Relaxed crystal structures

Cs2RbYF6 (Fm-3m), relaxed in HSE06:
{"group": "Fm-3m", "cell": {"a": 9.73}, "sites": [["Cs", "8c", 0.25, 0.25, 0.25], ["Rb", "4a", 0, 0, 0], ["Y", "4b", 0.5, 0.5, 0.5], ["F", "24e", 0.2774, 0, 0]]}

K2LiYF6 (Fm-3m), relaxed in HSE06:
{"group": "Fm-3m", "cell": {"a": 8.454}, "sites": [["K", "8c", 0.25, 0.25, 0.25], ["Li", "4a", 0, 0, 0], ["Y", "4b", 0.5, 0.5, 0.5], ["F", "24e", 0.2454, 0, 0]]}

KLi2YF6 (Fm-3m), relaxed in HSE06:
{"group": "Fm-3m", "cell": {"a": 7.463}, "sites": [["K", "4a", 0, 0, 0], ["Y", "4b", 0.5, 0.5, 0.5], ["Li", "8c", 0.25, 0.25, 0.25], ["F", "24d", 0, 0.25, 0.25]]}

Fr2NaYF6 (Fm-3m), relaxed in HSE06:
{"group": "Fm-3m", "cell": {"a": 9.227}, "sites": [["Fr", "8c", 0.25, 0.25, 0.25], ["Na", "4a", 0, 0, 0], ["Y", "4b", 0.5, 0.5, 0.5], ["F", "24e", 0.2635, 0, 0]]}
